Relaxed structures from a DFT study of C2H6 adsorbed on bare Ir(111)

They can include metastable forms and reference structures, such as a clean host or a free molecule. Learned potentials proposed many of the starting structures, and made any amorphous part.

A slab (C2H6Ir64), relaxed in r2SCAN+rVV10 with the first 32 atoms held:
72
Lattice="10.8437 0 0 -5.4218 9.3909 0 0 0 28" pbc="T T F"
Ir 0 1.565 5
Ir 2.711 1.565 5
Ir 5.422 1.565 5
Ir 8.133 1.565 5
Ir -1.355 3.913 5
Ir 1.355 3.913 5
Ir 4.066 3.913 5
Ir 6.777 3.913 5
Ir -2.711 6.261 5
Ir 0 6.261 5
Ir 2.711 6.261 5
Ir 5.422 6.261 5
Ir -4.066 8.608 5
Ir -1.355 8.608 5
Ir 1.355 8.608 5
Ir 4.066 8.608 5
Ir 1.355 0.783 7.213
Ir 4.066 0.783 7.213
Ir 6.777 0.783 7.213
Ir 9.488 0.783 7.213
Ir 0 3.13 7.213
Ir 2.711 3.13 7.213
Ir 5.422 3.13 7.213
Ir 8.133 3.13 7.213
Ir -1.355 5.478 7.213
Ir 1.355 5.478 7.213
Ir 4.066 5.478 7.213
Ir 6.777 5.478 7.213
Ir -2.711 7.826 7.213
Ir 0 7.826 7.213
Ir 2.711 7.826 7.213
Ir 5.422 7.826 7.213
Ir -1.35 2.344 9.392
Ir 1.361 2.343 9.39
Ir 4.072 2.344 9.392
Ir 6.783 2.345 9.393
Ir -2.705 4.692 9.393
Ir 0.006 4.693 9.394
Ir 2.716 4.694 9.395
Ir 5.427 4.692 9.393
Ir -4.061 7.04 9.391
Ir -1.35 7.04 9.394
Ir 1.361 7.04 9.396
Ir 4.072 7.04 9.394
Ir -5.415 9.388 9.391
Ir -2.705 9.388 9.392
Ir 0.005 9.388 9.392
Ir 2.717 9.388 9.392
Ir 0.005 1.562 11.564
Ir 2.716 1.562 11.564
Ir 5.427 1.562 11.564
Ir 8.138 1.562 11.565
Ir -1.352 3.908 11.563
Ir 1.361 3.904 11.561
Ir 4.073 3.907 11.564
Ir 6.783 3.91 11.565
Ir -2.708 6.257 11.564
Ir 0.002 6.258 11.57
Ir 2.719 6.257 11.571
Ir 5.43 6.258 11.564
Ir -4.061 8.605 11.564
Ir -1.351 8.608 11.564
Ir 1.361 8.612 11.562
Ir 4.072 8.608 11.563
H 2.636 6.146 13.99
H 0.101 6.361 14.027
H 0.625 4.879 14.83
C 0.666 5.968 14.891
C 2.091 6.484 14.891
H 2.133 7.574 14.897
H 2.658 6.11 15.745
H 0.121 6.285 15.783

A slab (C2H6Ir64), relaxed in r2SCAN+rVV10 with the first 32 atoms held:
72
Lattice="10.8437 0 0 -5.4218 9.3909 0 0 0 28" pbc="T T F"
Ir 0 1.565 5
Ir 2.711 1.565 5
Ir 5.422 1.565 5
Ir 8.133 1.565 5
Ir -1.355 3.913 5
Ir 1.355 3.913 5
Ir 4.066 3.913 5
Ir 6.777 3.913 5
Ir -2.711 6.261 5
Ir 0 6.261 5
Ir 2.711 6.261 5
Ir 5.422 6.261 5
Ir -4.066 8.608 5
Ir -1.355 8.608 5
Ir 1.355 8.608 5
Ir 4.066 8.608 5
Ir 1.355 0.783 7.213
Ir 4.066 0.783 7.213
Ir 6.777 0.783 7.213
Ir 9.488 0.783 7.213
Ir 0 3.13 7.213
Ir 2.711 3.13 7.213
Ir 5.422 3.13 7.213
Ir 8.133 3.13 7.213
Ir -1.355 5.478 7.213
Ir 1.355 5.478 7.213
Ir 4.066 5.478 7.213
Ir 6.777 5.478 7.213
Ir -2.711 7.826 7.213
Ir 0 7.826 7.213
Ir 2.711 7.826 7.213
Ir 5.422 7.826 7.213
Ir -1.35 2.344 9.392
Ir 1.361 2.345 9.395
Ir 4.072 2.345 9.393
Ir 6.783 2.344 9.393
Ir -2.706 4.692 9.391
Ir 0.006 4.692 9.396
Ir 2.716 4.692 9.395
Ir 5.428 4.692 9.392
Ir -4.061 7.04 9.391
Ir -1.35 7.04 9.393
Ir 1.36 7.039 9.395
Ir 4.073 7.041 9.39
Ir -5.416 9.387 9.391
Ir -2.706 9.387 9.391
Ir 0.006 9.387 9.393
Ir 2.717 9.388 9.392
Ir 0.003 1.56 11.563
Ir 2.718 1.559 11.564
Ir 5.427 1.562 11.565
Ir 8.138 1.562 11.565
Ir -1.357 3.906 11.562
Ir 1.362 3.907 11.572
Ir 4.075 3.909 11.563
Ir 6.783 3.91 11.564
Ir -2.708 6.257 11.563
Ir 0.004 6.261 11.57
Ir 2.721 6.261 11.561
Ir 5.427 6.258 11.564
Ir -4.061 8.605 11.564
Ir -1.351 8.607 11.564
Ir 1.361 8.607 11.564
Ir 4.072 8.605 11.564
H 1.246 3.886 13.95
H 0.152 6.183 14.048
H -0.845 4.966 14.849
C 1.281 4.515 14.861
H 2.244 5.029 14.852
C 0.116 5.482 14.9
H 1.265 3.822 15.704
H 0.13 6.095 15.803

A slab (C2H6Ir64), relaxed in r2SCAN+rVV10 with the first 32 atoms held:
72
Lattice="10.8437 0 0 -5.4218 9.3909 0 0 0 28" pbc="T T F"
Ir 0 1.565 5
Ir 2.711 1.565 5
Ir 5.422 1.565 5
Ir 8.133 1.565 5
Ir -1.355 3.913 5
Ir 1.355 3.913 5
Ir 4.066 3.913 5
Ir 6.777 3.913 5
Ir -2.711 6.261 5
Ir 0 6.261 5
Ir 2.711 6.261 5
Ir 5.422 6.261 5
Ir -4.066 8.608 5
Ir -1.355 8.608 5
Ir 1.355 8.608 5
Ir 4.066 8.608 5
Ir 1.355 0.783 7.213
Ir 4.066 0.783 7.213
Ir 6.777 0.783 7.213
Ir 9.488 0.783 7.213
Ir 0 3.13 7.213
Ir 2.711 3.13 7.213
Ir 5.422 3.13 7.213
Ir 8.133 3.13 7.213
Ir -1.355 5.478 7.213
Ir 1.355 5.478 7.213
Ir 4.066 5.478 7.213
Ir 6.777 5.478 7.213
Ir -2.711 7.826 7.213
Ir 0 7.826 7.213
Ir 2.711 7.826 7.213
Ir 5.422 7.826 7.213
Ir -1.35 2.344 9.392
Ir 1.361 2.345 9.395
Ir 4.072 2.345 9.393
Ir 6.783 2.344 9.393
Ir -2.706 4.692 9.391
Ir 0.006 4.692 9.396
Ir 2.716 4.692 9.395
Ir 5.428 4.692 9.392
Ir -4.061 7.04 9.391
Ir -1.35 7.04 9.393
Ir 1.36 7.039 9.395
Ir 4.073 7.041 9.39
Ir -5.416 9.387 9.391
Ir -2.706 9.387 9.391
Ir 0.006 9.388 9.393
Ir 2.717 9.388 9.392
Ir 0.003 1.56 11.563
Ir 2.718 1.56 11.564
Ir 5.427 1.562 11.565
Ir 8.138 1.562 11.565
Ir -1.357 3.907 11.562
Ir 1.362 3.907 11.571
Ir 4.075 3.909 11.563
Ir 6.782 3.91 11.564
Ir -2.708 6.257 11.563
Ir 0.004 6.261 11.57
Ir 2.721 6.261 11.561
Ir 5.427 6.258 11.564
Ir -4.061 8.605 11.564
Ir -1.351 8.607 11.564
Ir 1.362 8.608 11.564
Ir 4.072 8.605 11.564
H 1.235 3.912 13.966
H 0.155 6.216 14.024
H -0.855 5.018 14.837
C 1.269 4.552 14.868
H 2.235 5.061 14.858
C 0.11 5.527 14.886
H 1.243 3.872 15.721
H 0.123 6.154 15.78

A slab (C2H6Ir64), relaxed in rev-vdW-DF2 with the first 32 atoms held:
72
Lattice="10.9141 0 0 -5.4571 9.4519 0 0 0 28.182" pbc="T T F"
Ir 0 1.575 5.033
Ir 2.729 1.575 5.033
Ir 5.457 1.575 5.033
Ir 8.186 1.575 5.033
Ir -1.364 3.938 5.033
Ir 1.364 3.938 5.033
Ir 4.092 3.938 5.033
Ir 6.821 3.938 5.033
Ir -2.729 6.302 5.033
Ir 0 6.302 5.033
Ir 2.729 6.302 5.033
Ir 5.457 6.302 5.033
Ir -4.092 8.664 5.033
Ir -1.364 8.664 5.033
Ir 1.364 8.664 5.033
Ir 4.092 8.664 5.033
Ir 1.364 0.788 7.26
Ir 4.092 0.788 7.26
Ir 6.821 0.788 7.26
Ir 9.55 0.788 7.26
Ir 0 3.15 7.26
Ir 2.729 3.15 7.26
Ir 5.457 3.15 7.26
Ir 8.186 3.15 7.26
Ir -1.364 5.514 7.26
Ir 1.364 5.514 7.26
Ir 4.092 5.514 7.26
Ir 6.821 5.514 7.26
Ir -2.729 7.877 7.26
Ir 0 7.877 7.26
Ir 2.729 7.877 7.26
Ir 5.457 7.877 7.26
Ir -1.359 2.36 9.453
Ir 1.369 2.361 9.455
Ir 4.097 2.361 9.454
Ir 6.826 2.36 9.454
Ir -2.724 4.724 9.452
Ir 0.005 4.723 9.456
Ir 2.733 4.723 9.455
Ir 5.462 4.723 9.453
Ir -4.088 7.087 9.452
Ir -1.36 7.087 9.454
Ir 1.368 7.086 9.455
Ir 4.099 7.087 9.451
Ir -5.452 9.449 9.453
Ir -2.724 9.449 9.453
Ir 0.005 9.449 9.454
Ir 2.733 9.45 9.453
Ir 0.002 1.572 11.639
Ir 2.733 1.571 11.64
Ir 5.461 1.573 11.641
Ir 8.189 1.573 11.64
Ir -1.365 3.934 11.638
Ir 1.369 3.933 11.645
Ir 4.099 3.936 11.639
Ir 6.825 3.937 11.639
Ir -2.726 6.298 11.639
Ir 0.003 6.302 11.644
Ir 2.736 6.302 11.637
Ir 5.461 6.299 11.639
Ir -4.089 8.662 11.64
Ir -1.361 8.664 11.639
Ir 1.369 8.664 11.639
Ir 4.097 8.662 11.639
H 1.272 3.975 14.144
H 0.125 6.241 14.176
H 2.256 5.152 15.04
C 1.293 4.62 15.05
H -0.85 5.044 15.054
C 0.113 5.577 15.066
H 1.283 3.939 15.915
H 0.132 6.236 15.947

A slab (C2H6Ir64), relaxed in vdW-DF2 with the first 32 atoms held:
72
Lattice="11.2731 0 0 -5.6365 9.7628 0 0 0 29.1088" pbc="T T F"
Ir 0 1.627 5.198
Ir 2.818 1.627 5.198
Ir 5.637 1.627 5.198
Ir 8.455 1.627 5.198
Ir -1.409 4.068 5.198
Ir 1.409 4.068 5.198
Ir 4.227 4.068 5.198
Ir 7.045 4.068 5.198
Ir -2.818 6.509 5.198
Ir 0 6.509 5.198
Ir 2.818 6.509 5.198
Ir 5.637 6.509 5.198
Ir -4.227 8.949 5.198
Ir -1.409 8.949 5.198
Ir 1.409 8.949 5.198
Ir 4.227 8.949 5.198
Ir 1.409 0.814 7.499
Ir 4.227 0.814 7.499
Ir 7.045 0.814 7.499
Ir 9.864 0.814 7.499
Ir 0 3.254 7.499
Ir 2.818 3.254 7.499
Ir 5.637 3.254 7.499
Ir 8.455 3.254 7.499
Ir -1.409 5.695 7.499
Ir 1.409 5.695 7.499
Ir 4.227 5.695 7.499
Ir 7.045 5.695 7.499
Ir -2.818 8.136 7.499
Ir 0 8.136 7.499
Ir 2.818 8.136 7.499
Ir 5.637 8.136 7.499
Ir 2.819 -0.001 9.759
Ir 5.638 -0.001 9.76
Ir 8.456 -0.001 9.76
Ir -1.408 2.44 9.76
Ir 1.411 2.44 9.76
Ir 4.229 2.44 9.76
Ir 7.047 2.44 9.76
Ir -2.817 4.881 9.759
Ir 0.002 4.88 9.761
Ir 2.82 4.881 9.76
Ir 5.638 4.881 9.76
Ir -4.226 7.322 9.759
Ir -1.408 7.322 9.759
Ir 1.41 7.321 9.76
Ir 4.229 7.322 9.759
Ir -5.635 9.762 9.76
Ir 0.001 1.625 12.022
Ir 2.821 1.625 12.022
Ir 5.639 1.626 12.023
Ir 8.457 1.626 12.023
Ir -1.41 4.065 12.021
Ir 1.412 4.065 12.022
Ir 4.231 4.067 12.022
Ir 7.048 4.067 12.022
Ir -2.817 6.507 12.021
Ir 0.001 6.51 12.022
Ir 2.822 6.509 12.021
Ir 5.638 6.507 12.022
Ir -4.225 8.948 12.022
Ir -1.407 8.949 12.022
Ir 1.412 8.949 12.022
Ir 4.229 8.948 12.022
H 1.33 4.154 14.898
H 0.071 6.372 14.96
H -0.886 5.089 15.703
C 1.275 4.757 15.812
C 0.036 5.669 15.8
H 2.198 5.338 15.876
H 1.251 4.066 16.658
H -0.032 6.259 16.717
